Relaxed point defects in Cs2In2Sb3 (P21/c)

Each is one defect in a periodic cell, named by the atoms that it adds and removes. Nearby atoms may have rearranged, and its site needn't be the most stable one. Unless it was free, the lattice is the bulk crystal's, which may come from another functional.

One interstitial P atom (Cs32In32PSb48, atomic moments summing to 0.5 μB), relaxed in r2SCAN+rVV10:
113
Lattice="0 -15.1823 0 -15.9114 0 0.0306 0.2093 0 -18.0056" pbc="T T T"
Cs -9.987 -7.496 -17.9
Cs -10.025 -14.959 -17.816
Cs -13.28 -11.128 -17.624
Cs -13.262 -3.507 -17.635
Cs -14.856 -7.215 -16.259
Cs -14.895 -14.804 -16.218
Sb -5.149 -10.968 -16.209
Sb -5.129 -3.391 -16.2
Sb -2.724 -14.71 -16.069
Cs -8.956 -3.554 -16.088
Cs -9.002 -11.207 -16.043
Sb -2.613 -7.107 -15.97
Sb -0.232 -3.529 -15.107
Sb -0.22 -11.049 -15.017
In -2.788 -9.705 -14.901
Sb -7.404 -7.3 -14.874
In -2.763 -2.126 -14.92
Sb -7.418 -14.947 -14.837
In -5.004 -13.411 -14.781
Sb -11.81 -8.848 -14.834
Sb -11.717 -5.98 -14.774
In -4.935 -5.836 -14.775
Sb -11.802 -1.266 -14.772
Sb -11.837 -13.59 -14.514
In -1.578 -13.292 -13.866
In -6.35 -9.771 -13.894
In -6.297 -2.23 -13.85
In -1.35 -5.802 -13.731
In -14.235 -2.096 -13.416
In -14.224 -9.567 -13.32
In -9.302 -5.977 -13.177
In -9.275 -13.61 -13.114
Sb -0.135 -0.122 -12.408
Sb -3.965 -9.754 -12.294
In -10.635 -9.554 -12.289
Sb -3.864 -2.232 -12.283
Sb -3.864 -12.615 -12.222
Sb -8.221 -11.098 -12.17
Sb -3.79 -5.099 -12.232
Sb -8.219 -3.529 -12.163
In -10.672 -2.035 -12.234
In -12.844 -5.899 -12.144
Sb -15.378 -7.259 -12.016
In -12.59 -13.481 -11.761
Sb -13.028 -3.278 -11.083
Sb -12.939 -10.761 -11.038
Cs -6.516 -14.988 -10.923
Cs -6.672 -7.35 -10.938
Cs -0.818 -10.83 -10.846
Sb -10.484 -7.126 -10.835
Sb -10.268 -14.845 -10.705
P -14.902 -13.856 -10.74
Cs -0.77 -3.541 -10.719
Cs -2.324 -7.329 -9.367
Cs -2.248 -14.826 -9.3
Cs -5.608 -11.25 -9.102
Cs -5.598 -3.64 -9.128
Cs -10.04 -11.528 -8.867
Cs -10.073 -3.92 -8.857
Cs -13.397 -7.808 -8.611
Cs -13.181 -0.446 -8.42
Cs -14.902 -11.915 -7.407
Sb -5.227 -8.004 -7.176
Sb -5.187 -0.419 -7.153
Cs -9.064 -7.83 -7.081
Cs -14.939 -4.173 -7.148
Cs -9.012 -0.243 -7.005
Sb -2.67 -11.872 -6.897
Sb -2.689 -4.303 -6.904
Sb -0.327 -7.913 -6.014
Sb -0.291 -0.358 -5.982
In -2.864 -9.258 -5.869
In -2.84 -1.683 -5.855
Sb -7.453 -11.689 -5.82
Sb -11.942 -10.13 -5.834
Sb -7.467 -4.064 -5.822
In -4.984 -13.164 -5.716
Sb -11.792 -12.986 -5.74
In -5.019 -5.57 -5.732
Sb -11.788 -5.428 -5.718
Sb -11.869 -2.576 -5.719
In -6.413 -9.195 -4.852
In -6.394 -1.587 -4.819
In -1.402 -13.216 -4.681
In -1.443 -5.621 -4.662
In -14.384 -9.444 -4.352
In -14.336 -1.834 -4.271
In -9.391 -12.978 -4.139
In -9.374 -5.402 -4.141
In -10.797 -9.366 -3.296
Sb -3.855 -13.918 -3.171
Sb -4.004 -9.179 -3.25
Sb -8.338 -7.891 -3.172
Sb -3.892 -6.316 -3.18
In -10.764 -1.796 -3.182
Sb -3.983 -1.603 -3.231
In -12.918 -13.065 -3.116
In -12.936 -5.505 -3.101
Sb -8.341 -0.273 -3.14
Sb -15.467 -11.731 -2.98
Sb -15.473 -4.145 -2.964
Sb -13.118 -8.131 -2.094
Sb -13.092 -0.494 -2.042
Cs -6.723 -11.627 -1.93
Cs -6.742 -4.036 -1.923
Sb -10.568 -11.779 -1.818
Cs -0.855 -7.995 -1.798
Sb -10.567 -4.256 -1.794
Cs -0.846 -0.41 -1.776
Cs -2.427 -11.645 -0.383
Cs -2.436 -4.08 -0.394
Cs -5.837 -0.184 -0.179
Cs -5.763 -7.739 -0.149

One interstitial B atom (BCs32In32Sb48, charge +3), loosely relaxed in r2SCAN+rVV10:
113
Lattice="0 -15.1823 0 -15.9114 0 0.0306 0.2093 0 -18.0056" pbc="T T T"
Cs -9.962 -14.998 -17.893
Cs -10.015 -7.456 -17.944
Cs -13.274 -3.462 -17.776
Cs -13.276 -11.206 -17.699
Cs -15.015 -7.653 -16.54
Cs -14.787 -14.857 -16.196
Sb -5.102 -10.979 -16.171
Sb -5.319 -3.427 -16.214
Cs -8.944 -11.176 -16.118
Cs -9.097 -3.639 -16.115
Sb -2.54 -14.658 -15.957
Sb -2.726 -7.097 -15.952
Sb -0.244 -11.114 -15.026
In -2.77 -9.723 -14.858
Sb -7.492 -7.37 -14.881
In -3.318 -1.894 -14.906
Sb -7.386 -14.881 -14.815
Sb -11.837 -8.905 -14.814
Sb -12.026 -6.047 -14.799
Sb -11.724 -1.245 -14.759
Sb -11.683 -13.561 -14.706
In -4.936 -13.398 -14.695
In -5.067 -5.846 -14.746
Sb -15.423 -3.957 -14.671
B -14.131 -5.688 -13.949
In -6.308 -9.815 -13.836
In -1.627 -5.66 -13.763
In -6.452 -2.2 -13.829
In -1.337 -13.391 -13.644
In -14.208 -9.744 -13.352
In -9.275 -13.544 -13.111
In -9.265 -6.037 -13.08
In -14.036 -1.899 -13.139
Sb -15.194 -7.113 -12.573
In -10.708 -9.676 -12.273
Sb -3.777 -12.676 -12.163
Sb -3.88 -9.802 -12.239
Sb -3.939 -5.07 -12.183
Sb -3.973 -2.217 -12.209
In -10.602 -1.936 -12.184
In -12.822 -13.512 -12.083
Sb -8.216 -11.075 -12.126
Sb -8.255 -3.568 -12.117
Sb -15.379 -14.87 -11.934
In -12.601 -5.713 -11.837
Sb -13.019 -10.892 -11.025
Cs -6.642 -14.904 -10.832
Sb -10.45 -14.699 -10.767
Cs -6.631 -7.448 -10.836
Sb -10.456 -7.248 -10.794
Cs -0.739 -3.392 -10.79
Sb -12.895 -3.158 -10.829
Cs -0.768 -11.068 -10.687
Cs -2.251 -7.28 -9.375
Cs -2.299 -14.915 -9.27
Cs -5.605 -11.237 -9.069
Cs -5.66 -3.635 -9.045
Cs -10.03 -11.491 -8.809
Cs -9.958 -3.95 -8.725
Cs -13.398 -7.847 -8.547
Cs -13.359 -0.158 -8.489
Sb -5.2 -7.978 -7.186
Cs -14.962 -4.1 -7.159
Cs -14.956 -11.776 -7.149
Sb -5.213 -0.41 -7.145
Cs -9.04 -7.801 -7.035
Sb -2.708 -4.259 -6.954
Cs -9.043 -0.219 -7.031
Sb -2.688 -11.873 -6.908
Sb -0.325 -7.888 -6.038
Sb -0.314 -0.314 -5.98
In -2.856 -9.251 -5.881
Sb -11.774 -12.95 -5.753
Sb -7.459 -11.659 -5.827
Sb -11.897 -10.09 -5.828
Sb -7.46 -4.053 -5.794
Sb -11.908 -2.501 -5.782
In -2.854 -1.663 -5.844
In -5.008 -13.151 -5.721
In -5.015 -5.548 -5.736
Sb -11.812 -5.371 -5.745
In -6.41 -9.171 -4.865
In -6.397 -1.575 -4.812
In -1.442 -13.189 -4.67
In -1.457 -5.566 -4.724
In -14.341 -9.39 -4.359
In -14.347 -1.796 -4.286
In -9.4 -5.38 -4.157
In -9.377 -12.968 -4.147
In -10.776 -9.348 -3.283
Sb -4.017 -9.155 -3.267
Sb -3.875 -13.904 -3.175
Sb -8.337 -7.856 -3.187
Sb -3.881 -6.281 -3.197
In -10.775 -1.759 -3.24
Sb -3.983 -1.592 -3.219
In -12.925 -13.032 -3.145
In -12.956 -5.471 -3.13
Sb -8.33 -0.262 -3.149
Sb -15.473 -11.684 -3.013
Sb -15.504 -4.111 -2.996
Sb -13.11 -8.099 -2.104
Sb -13.09 -0.454 -2.068
Cs -6.733 -11.6 -1.956
Cs -0.817 -7.975 -1.998
Cs -6.759 -4.017 -1.958
Sb -10.566 -11.774 -1.836
Sb -10.585 -4.215 -1.828
Cs -0.824 -0.337 -1.806
Cs -2.42 -11.594 -0.46
Cs -2.394 -4.033 -0.323
Cs -5.81 -7.758 -0.218
Cs -5.775 -0.1 -0.175

One interstitial B atom (BCs32In32Sb48, charge +1), relaxed in r2SCAN+rVV10:
113
Lattice="0 -15.1823 0 -15.9114 0 0.0306 0.2093 0 -18.0056" pbc="T T T"
Cs -10.105 -14.947 -17.756
Cs -13.423 -11.033 -17.848
Cs -10.107 -7.5 -17.689
Cs -13.379 -3.575 -17.742
Cs -8.717 -11.154 -16.254
Cs -14.71 -14.581 -16.236
Cs -8.89 -3.512 -16.177
Sb -5.105 -3.39 -16.187
Sb -5.045 -10.921 -16.137
Cs -14.693 -7.397 -16.007
Sb -2.583 -14.7 -15.934
Sb -2.555 -7.104 -15.912
Sb -0.254 -3.526 -15.053
Sb -0.226 -11.117 -14.952
Sb -7.407 -14.874 -14.863
In -2.766 -2.137 -14.904
In -4.919 -13.394 -14.758
In -2.72 -9.705 -14.811
Sb -7.355 -7.306 -14.828
Sb -11.912 -1.543 -14.845
Sb -11.764 -12.693 -14.746
Sb -11.82 -9.782 -14.699
In -4.886 -5.812 -14.729
Sb -11.712 -5.555 -14.71
In -6.25 -2.156 -13.87
In -6.285 -9.776 -13.8
B -12.136 -3.536 -13.808
In -1.405 -13.393 -13.668
In -1.337 -5.816 -13.656
In -14.46 -1.87 -13.44
In -9.328 -13.404 -13.243
In -14.276 -9.845 -13.14
In -9.264 -5.959 -13.15
In -10.434 -1.861 -12.363
Sb -3.839 -2.185 -12.252
In -12.875 -13.414 -12.176
Sb -3.825 -12.665 -12.176
Sb -3.874 -9.791 -12.201
In -12.824 -6.351 -12.193
Sb -3.77 -5.053 -12.166
Sb -8.132 -3.496 -12.159
In -10.654 -9.787 -12.111
Sb -15.392 -14.804 -11.961
Sb -8.117 -11.122 -12.044
Sb -15.434 -7.416 -11.956
Sb -12.846 -3.48 -11.611
Cs -6.695 -14.921 -10.919
Sb -10.529 -14.659 -10.927
Cs -6.615 -7.344 -10.865
Sb -13.024 -10.953 -10.783
Sb -10.444 -7.244 -10.85
Cs -0.65 -3.435 -10.749
Cs -0.836 -11.082 -10.628
Cs -2.339 -14.928 -9.344
Cs -2.331 -7.325 -9.314
Cs -5.604 -11.248 -9.065
Cs -5.614 -3.606 -9.113
Cs -10.122 -3.938 -8.923
Cs -9.977 -11.57 -8.75
Cs -13.374 -0.259 -8.68
Cs -13.373 -7.837 -8.545
Cs -14.943 -11.779 -7.154
Sb -5.247 -8.015 -7.138
Cs -9.062 -7.824 -7.055
Cs -14.982 -4.196 -7.107
Sb -5.244 -0.403 -7.148
Cs -9.067 -0.234 -7.072
Sb -2.705 -11.881 -6.902
Sb -2.724 -4.292 -6.92
Sb -0.34 -7.923 -5.991
Sb -0.324 -0.339 -6.044
In -2.88 -1.675 -5.865
Sb -7.454 -11.653 -5.771
Sb -11.919 -10.111 -5.775
In -2.884 -9.268 -5.843
Sb -11.794 -5.36 -5.78
Sb -7.491 -4.055 -5.838
Sb -11.925 -2.495 -5.811
In -5.013 -13.161 -5.704
Sb -11.801 -12.979 -5.743
In -5.043 -5.567 -5.732
In -6.423 -9.158 -4.778
In -6.427 -1.578 -4.809
In -1.447 -13.231 -4.698
In -1.481 -5.62 -4.678
In -14.376 -9.406 -4.292
In -14.372 -1.788 -4.311
In -9.402 -5.372 -4.15
In -9.397 -12.975 -4.13
Sb -3.864 -13.915 -3.165
In -10.792 -9.349 -3.224
Sb -3.991 -9.176 -3.211
Sb -3.899 -6.311 -3.175
In -12.957 -5.451 -3.168
In -10.794 -1.773 -3.228
Sb -3.996 -1.599 -3.237
In -12.946 -13.067 -3.134
Sb -8.361 -7.838 -3.104
Sb -8.358 -0.27 -3.112
Sb -15.511 -11.734 -3.017
Sb -15.507 -4.112 -3.024
Sb -13.116 -8.046 -2.084
Sb -13.118 -0.492 -2.067
Cs -6.717 -11.633 -1.893
Cs -6.769 -4.031 -1.912
Sb -10.596 -11.795 -1.81
Sb -10.611 -4.228 -1.824
Cs -0.852 -7.925 -1.716
Cs -0.856 -0.39 -1.722
Cs -2.411 -11.637 -0.356
Cs -2.417 -4.071 -0.401
Cs -5.726 -7.708 -0.126
Cs -5.741 -0.166 -0.144

One interstitial B atom (BCs32In32Sb48, charge -1), loosely relaxed in r2SCAN+rVV10:
113
Lattice="0 -15.1823 0 -15.9114 0 0.0306 0.2093 0 -18.0056" pbc="T T T"
Cs -10.022 -15.049 -17.858
Cs -13.324 -3.434 -17.739
Cs -13.326 -11.219 -17.589
Cs -10.101 -7.316 -17.645
Cs -8.736 -3.522 -16.348
Sb -4.966 -3.466 -16.318
Sb -5.104 -10.99 -16.194
Cs -8.981 -11.233 -16.088
Cs -14.83 -14.96 -16.035
Cs -14.498 -6.922 -15.986
Sb -2.57 -14.727 -15.936
Sb -2.456 -7.151 -15.909
Sb -0.241 -11.152 -14.979
Sb -7.35 -14.911 -14.938
In -2.745 -9.76 -14.868
Sb -11.832 -9.151 -14.869
Sb -7.309 -7.388 -14.88
Sb -0.187 -3.493 -14.934
In -2.729 -2.161 -14.895
In -4.903 -13.436 -14.781
In -4.839 -5.881 -14.813
Sb -11.688 -13.662 -14.716
Sb -11.774 -1.465 -14.744
Sb -11.501 -4.918 -14.479
In -6.258 -2.25 -14.052
In -6.333 -9.892 -13.85
In -1.363 -13.432 -13.655
In -1.294 -5.813 -13.616
B -10.458 -3.021 -13.596
In -14.18 -9.688 -13.392
In -9.292 -13.717 -13.182
In -9.196 -6.036 -13.204
In -14.322 -2.096 -13.099
Sb -8.43 -3.293 -12.551
In -10.701 -9.708 -12.372
Sb -3.922 -9.852 -12.255
Sb -3.964 -2.235 -12.318
Sb -3.819 -12.712 -12.201
Sb -8.24 -11.225 -12.161
Sb -3.827 -5.107 -12.232
In -12.888 -13.47 -12.125
In -12.767 -5.927 -12.116
Sb -15.306 -7.334 -12.016
Sb -15.408 -14.864 -11.908
In -11.307 -2.041 -11.71
Cs -6.67 -15.04 -10.999
Sb -13.017 -10.88 -11.017
Cs -6.616 -7.464 -10.954
Cs -0.754 -10.978 -10.866
Sb -10.393 -7.25 -10.884
Sb -10.522 -14.728 -10.763
Sb -13.455 -3.513 -10.666
Cs -1.089 -3.348 -10.552
Cs -2.344 -14.846 -9.365
Cs -2.295 -7.355 -9.413
Cs -5.716 -3.669 -9.2
Cs -5.652 -11.297 -9.136
Cs -10.027 -4.044 -8.952
Cs -10.085 -11.449 -8.879
Cs -13.356 -7.773 -8.669
Cs -13.421 -0.208 -8.587
Cs -14.952 -11.7 -7.248
Sb -5.224 -8.02 -7.164
Sb -5.242 -0.413 -7.194
Cs -9.04 -7.826 -7.066
Cs -14.997 -4.202 -7.127
Cs -9.075 -0.206 -7.088
Sb -2.704 -11.871 -6.928
Sb -2.733 -4.304 -6.931
Sb -0.317 -7.911 -6.037
Sb -0.343 -0.311 -6.032
In -2.859 -9.258 -5.87
In -2.878 -1.673 -5.9
Sb -11.802 -12.916 -5.767
Sb -7.47 -11.641 -5.818
Sb -11.918 -10.049 -5.789
Sb -11.79 -5.385 -5.778
Sb -7.478 -4.066 -5.844
Sb -11.902 -2.52 -5.846
In -5.023 -13.156 -5.742
In -5.034 -5.578 -5.735
In -6.413 -9.163 -4.8
In -6.414 -1.58 -4.848
In -1.438 -13.186 -4.694
In -1.444 -5.622 -4.698
In -14.353 -1.79 -4.353
In -14.37 -9.371 -4.3
In -9.399 -12.959 -4.153
In -9.394 -5.386 -4.161
In -10.784 -1.76 -3.293
Sb -3.981 -1.599 -3.267
Sb -3.877 -13.912 -3.199
In -12.946 -13.019 -3.15
In -10.78 -9.336 -3.218
Sb -3.969 -9.186 -3.239
Sb -3.863 -6.318 -3.188
In -12.939 -5.475 -3.158
Sb -8.337 -0.264 -3.164
Sb -8.336 -7.838 -3.097
Sb -15.499 -11.687 -2.997
Sb -15.476 -4.106 -3.044
Sb -13.104 -8.07 -2.051
Sb -13.099 -0.464 -2.122
Cs -6.721 -4.052 -1.965
Cs -6.75 -11.62 -1.898
Sb -10.598 -4.197 -1.856
Sb -10.595 -11.796 -1.822
Cs -0.838 -0.361 -1.758
Cs -0.821 -7.964 -1.655
Cs -2.274 -4.138 -0.359
Cs -2.393 -11.69 -0.338
Cs -5.695 -0.193 -0.155
Cs -5.666 -7.748 -0.133

One interstitial B atom (BCs32In32Sb48, atomic moments summing to 0.4 μB), loosely relaxed in r2SCAN+rVV10:
113
Lattice="0 -15.1823 0 -15.9114 0 0.0306 0.2093 0 -18.0056" pbc="T T T"
Cs -13.421 -11.03 -17.845
Cs -10.127 -14.945 -17.737
Cs -10.107 -7.486 -17.673
Cs -13.362 -3.585 -17.684
Cs -14.723 -14.588 -16.189
Cs -8.714 -11.15 -16.227
Sb -5.095 -3.384 -16.185
Sb -5.049 -10.942 -16.141
Cs -8.898 -3.498 -16.107
Cs -14.666 -7.359 -15.971
Sb -2.581 -14.704 -15.921
Sb -2.528 -7.114 -15.937
Sb -0.226 -11.11 -14.959
Sb -0.238 -3.519 -15.034
Sb -7.414 -14.892 -14.864
In -2.741 -2.145 -14.893
Sb -11.943 -1.513 -14.861
In -4.93 -13.413 -14.757
In -2.72 -9.705 -14.824
Sb -7.321 -7.309 -14.827
Sb -11.773 -12.684 -14.749
Sb -11.821 -9.76 -14.686
In -4.86 -5.821 -14.743
Sb -11.668 -5.522 -14.715
In -6.245 -2.171 -13.859
In -6.282 -9.776 -13.807
B -12.142 -3.525 -13.836
In -1.416 -13.37 -13.657
In -1.326 -5.822 -13.666
In -14.45 -1.834 -13.395
In -9.351 -13.426 -13.257
In -9.265 -6.002 -13.154
In -14.28 -9.836 -13.135
In -10.431 -1.932 -12.417
Sb -3.836 -2.187 -12.251
In -12.888 -13.433 -12.187
Sb -3.845 -12.66 -12.182
Sb -3.876 -9.784 -12.212
In -12.816 -6.321 -12.197
Sb -3.757 -5.058 -12.173
Sb -8.106 -3.533 -12.157
Sb -8.121 -11.142 -12.067
In -10.65 -9.777 -12.1
Sb -15.445 -7.428 -11.956
Sb -15.445 -14.741 -11.92
Sb -12.858 -3.467 -11.609
Cs -6.705 -14.929 -10.957
Sb -10.537 -14.717 -10.965
Cs -6.598 -7.349 -10.894
Sb -13.02 -10.965 -10.791
Sb -10.419 -7.252 -10.814
Cs -0.629 -3.431 -10.801
Cs -0.832 -11.075 -10.654
Cs -2.368 -14.922 -9.349
Cs -2.34 -7.325 -9.322
Cs -5.606 -11.24 -9.074
Cs -5.604 -3.609 -9.119
Cs -10.132 -3.936 -8.95
Cs -9.979 -11.587 -8.779
Cs -13.379 -0.28 -8.724
Cs -13.384 -7.843 -8.576
Cs -14.944 -11.788 -7.168
Sb -5.245 -8.01 -7.13
Cs -14.99 -4.198 -7.118
Sb -5.25 -0.4 -7.145
Cs -9.07 -0.237 -7.065
Cs -9.063 -7.821 -7.048
Sb -2.707 -11.877 -6.898
Sb -2.723 -4.294 -6.913
Sb -0.343 -7.917 -5.992
Sb -0.329 -0.337 -6.047
In -2.884 -1.673 -5.868
Sb -7.456 -11.648 -5.77
Sb -11.922 -10.108 -5.781
In -2.884 -9.263 -5.84
Sb -11.798 -5.356 -5.776
Sb -7.492 -4.052 -5.836
Sb -11.926 -2.49 -5.815
In -5.016 -13.156 -5.7
Sb -11.806 -12.978 -5.745
In -5.045 -5.56 -5.724
In -6.429 -9.153 -4.774
In -6.432 -1.575 -4.805
In -1.444 -13.229 -4.696
In -1.475 -5.615 -4.668
In -14.38 -9.404 -4.298
In -14.376 -1.785 -4.319
In -9.404 -5.371 -4.152
In -9.4 -12.976 -4.136
Sb -3.862 -13.913 -3.162
In -10.794 -9.345 -3.23
Sb -3.993 -9.172 -3.209
Sb -3.901 -6.304 -3.168
In -12.955 -5.445 -3.161
In -10.798 -1.769 -3.232
Sb -3.996 -1.598 -3.236
In -12.947 -13.069 -3.132
Sb -8.363 -7.834 -3.098
Sb -8.361 -0.266 -3.108
Sb -15.509 -11.731 -3.015
Sb -15.505 -4.104 -3.016
Sb -13.117 -8.046 -2.086
Sb -13.125 -0.495 -2.069
Cs -6.722 -11.634 -1.902
Cs -6.772 -4.028 -1.91
Sb -10.596 -11.793 -1.815
Sb -10.608 -4.223 -1.824
Cs -0.842 -7.92 -1.709
Cs -0.852 -0.394 -1.716
Cs -2.407 -4.078 -0.371
Cs -2.404 -11.652 -0.337
Cs -5.723 -7.723 -0.107
Cs -5.735 -0.167 -0.132

One interstitial B atom (BCs32In32Sb48, charge +2, atomic moments summing to 0.5 μB), loosely relaxed in r2SCAN+rVV10:
113
Lattice="0 -15.1823 0 -15.9114 0 0.0306 0.2093 0 -18.0056" pbc="T T T"
Cs -9.966 -15.014 -17.876
Cs -10.013 -7.474 -17.938
Cs -13.252 -3.47 -17.77
Cs -13.292 -11.222 -17.693
Cs -15 -7.602 -16.435
Cs -14.793 -14.91 -16.153
Sb -5.105 -10.994 -16.178
Sb -5.342 -3.436 -16.218
Cs -8.94 -11.192 -16.113
Cs -9.118 -3.66 -16.097
Sb -2.541 -14.671 -15.96
Sb -2.719 -7.103 -15.972
Sb -0.245 -11.135 -15.034
In -2.764 -9.728 -14.877
Sb -7.49 -7.369 -14.887
Sb -11.987 -6.122 -14.85
In -3.343 -1.902 -14.919
Sb -7.382 -14.889 -14.801
Sb -11.842 -8.985 -14.824
In -5.055 -5.864 -14.757
Sb -11.678 -13.574 -14.704
In -4.934 -13.403 -14.694
Sb -11.727 -1.26 -14.731
Sb -15.318 -4.029 -14.631
In -6.315 -9.805 -13.852
B -14.005 -5.743 -13.819
In -1.541 -5.747 -13.758
In -6.472 -2.227 -13.812
In -1.337 -13.4 -13.644
In -14.229 -9.739 -13.343
In -9.416 -6.049 -13.189
In -9.271 -13.531 -13.105
In -14.055 -1.924 -13.104
Sb -15.193 -7.156 -12.446
Sb -3.886 -9.791 -12.257
In -10.725 -9.646 -12.253
Sb -3.776 -12.665 -12.167
Sb -3.897 -5.098 -12.216
Sb -3.964 -2.244 -12.223
In -10.584 -1.951 -12.166
In -12.812 -13.516 -12.082
Sb -8.222 -11.056 -12.126
Sb -8.269 -3.626 -12.127
Sb -15.377 -14.858 -11.928
In -12.648 -5.605 -11.792
Sb -13.02 -10.909 -11.02
Cs -6.683 -7.393 -10.914
Cs -6.632 -14.913 -10.844
Sb -10.435 -14.7 -10.766
Sb -10.493 -7.196 -10.806
Cs -0.721 -3.431 -10.824
Cs -0.764 -11.03 -10.723
Sb -12.896 -3.062 -10.735
Cs -2.235 -7.278 -9.408
Cs -2.304 -14.927 -9.294
Cs -5.609 -11.204 -9.089
Cs -5.645 -3.663 -9.073
Cs -10.034 -11.484 -8.822
Cs -9.948 -3.956 -8.734
Cs -13.424 -7.861 -8.589
Cs -13.366 -0.087 -8.485
Cs -14.963 -11.755 -7.157
Sb -5.204 -7.955 -7.204
Cs -14.961 -4.095 -7.186
Cs -9.051 -7.796 -7.063
Sb -5.217 -0.414 -7.149
Cs -9.047 -0.218 -7.037
Sb -2.694 -11.865 -6.916
Sb -2.699 -4.258 -6.949
Sb -0.328 -7.882 -6.037
Sb -0.322 -0.306 -5.979
In -2.864 -9.236 -5.895
Sb -11.775 -12.933 -5.754
Sb -7.458 -11.65 -5.837
Sb -11.906 -10.076 -5.83
Sb -11.816 -5.364 -5.753
Sb -7.45 -4.045 -5.803
Sb -11.917 -2.492 -5.793
In -2.858 -1.662 -5.845
In -5.012 -13.149 -5.735
In -5.005 -5.54 -5.732
In -6.407 -9.155 -4.881
In -6.401 -1.567 -4.81
In -1.447 -13.177 -4.674
In -1.448 -5.565 -4.717
In -14.35 -9.377 -4.353
In -14.353 -1.792 -4.29
In -9.377 -12.956 -4.153
In -9.396 -5.372 -4.174
In -10.781 -9.342 -3.286
Sb -4.012 -9.144 -3.275
Sb -3.882 -13.894 -3.182
Sb -8.339 -7.851 -3.2
Sb -3.875 -6.273 -3.187
In -10.78 -1.755 -3.249
Sb -3.985 -1.582 -3.217
Sb -8.337 -0.251 -3.152
In -12.926 -13.023 -3.148
In -12.949 -5.467 -3.134
Sb -15.477 -11.676 -3.014
Sb -15.499 -4.106 -2.992
Sb -13.114 -8.092 -2.1
Sb -13.092 -0.445 -2.073
Cs -6.736 -11.583 -1.962
Cs -6.756 -4.021 -1.96
Cs -0.82 -7.957 -1.939
Sb -10.567 -11.768 -1.838
Sb -10.574 -4.212 -1.843
Cs -0.825 -0.322 -1.804
Cs -2.418 -11.595 -0.452
Cs -2.373 -4.026 -0.277
Cs -5.815 -7.769 -0.207
Cs -5.781 -0.098 -0.167

One interstitial Fe atom (Cs32FeIn32Sb48, charge +2, atomic moments summing to 3.4 μB), loosely relaxed in r2SCAN+rVV10:
113
Lattice="0 -15.1823 0 -15.9114 0 0.0306 0.2093 0 -18.0056" pbc="T T T"
Cs -9.945 -15.063 -17.904
Cs -9.993 -7.446 -17.903
Cs -13.302 -11.165 -17.693
Cs -13.278 -3.513 -17.725
Cs -14.892 -7.295 -16.308
Cs -14.877 -14.825 -16.201
Sb -5.144 -11.007 -16.194
Cs -9.002 -11.143 -16.117
Cs -8.974 -3.648 -16.117
Sb -5.093 -3.216 -16.112
Sb -2.622 -7.061 -15.917
Sb -2.662 -14.769 -15.831
Sb -0.269 -11.091 -15.046
Sb -0.044 -3.624 -14.986
In -2.782 -9.701 -14.882
Sb -11.877 -8.905 -14.851
Sb -7.342 -7.287 -14.884
Sb -7.284 -15.058 -14.772
Sb -11.664 -13.678 -14.796
Sb -11.781 -6.035 -14.781
In -2.483 -2.348 -14.835
Sb -11.797 -1.36 -14.82
In -4.908 -5.772 -14.712
Fe -4.706 -0.883 -14.667
In -4.96 -13.278 -14.589
In -6.318 -9.771 -13.861
In -1.35 -13.345 -13.623
In -1.333 -5.865 -13.628
In -6.481 -2.52 -13.591
In -14.294 -9.629 -13.334
In -14.214 -2.007 -13.271
In -9.288 -13.611 -13.158
In -9.364 -6.149 -13.221
In -10.728 -9.675 -12.312
Sb -3.906 -9.739 -12.26
Sb -3.888 -2.039 -12.283
In -12.817 -13.549 -12.171
Sb -8.231 -11.121 -12.203
Sb -3.774 -4.987 -12.192
In -10.742 -2.05 -12.228
Sb -3.774 -12.596 -12.104
In -12.852 -5.972 -12.127
Sb -15.377 -14.887 -11.998
Sb -15.387 -7.337 -11.956
Sb -8.387 -3.707 -12.029
Sb -13.025 -10.948 -11.109
Sb -13.023 -3.362 -11.033
Cs -6.642 -7.306 -10.909
Cs -6.64 -14.867 -10.823
Sb -10.465 -14.793 -10.831
Sb -10.497 -7.252 -10.848
Cs -0.774 -10.913 -10.687
Cs -0.773 -3.355 -10.702
Cs -2.263 -14.84 -9.279
Cs -2.318 -7.233 -9.333
Cs -5.655 -11.147 -9.091
Cs -5.622 -3.591 -9.095
Cs -10.08 -11.509 -8.889
Cs -10.121 -3.998 -8.773
Cs -13.382 -7.87 -8.605
Cs -13.371 -0.264 -8.609
Cs -14.937 -11.766 -7.207
Sb -5.218 -7.953 -7.185
Cs -14.946 -4.181 -7.188
Sb -5.207 -0.381 -7.174
Cs -9.057 -7.809 -7.076
Cs -9.06 -0.235 -7.074
Sb -2.7 -11.836 -6.951
Sb -2.704 -4.247 -6.913
Sb -0.316 -7.885 -6.022
Sb -0.306 -0.306 -6.002
Sb -7.482 -11.632 -5.857
In -2.857 -9.223 -5.896
In -2.853 -1.635 -5.86
In -5.022 -13.112 -5.762
Sb -11.796 -12.962 -5.777
Sb -11.9 -10.096 -5.82
Sb -7.471 -4.04 -5.827
Sb -11.923 -2.52 -5.798
In -5.022 -5.529 -5.733
Sb -11.814 -5.39 -5.725
In -6.403 -9.154 -4.869
In -6.403 -1.557 -4.853
In -1.442 -13.161 -4.72
In -1.449 -5.585 -4.69
In -14.344 -9.381 -4.341
In -14.349 -1.806 -4.308
In -9.397 -12.955 -4.177
In -9.387 -5.371 -4.155
In -10.769 -9.354 -3.271
Sb -3.988 -9.166 -3.272
In -10.781 -1.759 -3.267
Sb -3.875 -13.85 -3.219
In -12.938 -13.046 -3.159
Sb -8.325 -7.85 -3.176
Sb -3.887 -6.298 -3.194
Sb -4.001 -1.537 -3.242
Sb -8.345 -0.251 -3.196
In -12.939 -5.469 -3.109
Sb -15.48 -11.689 -3.026
Sb -15.486 -4.111 -2.993
Sb -13.096 -8.093 -2.083
Sb -13.095 -0.47 -2.082
Cs -6.766 -11.552 -1.987
Cs -0.849 -7.969 -1.859
Cs -6.735 -3.987 -1.941
Sb -10.58 -11.797 -1.838
Sb -10.568 -4.194 -1.824
Cs -0.818 -0.34 -1.845
Cs -2.413 -11.65 -0.419
Cs -2.443 -4.038 -0.444
Cs -5.798 -15.144 -0.259
Cs -5.725 -7.78 -0.178
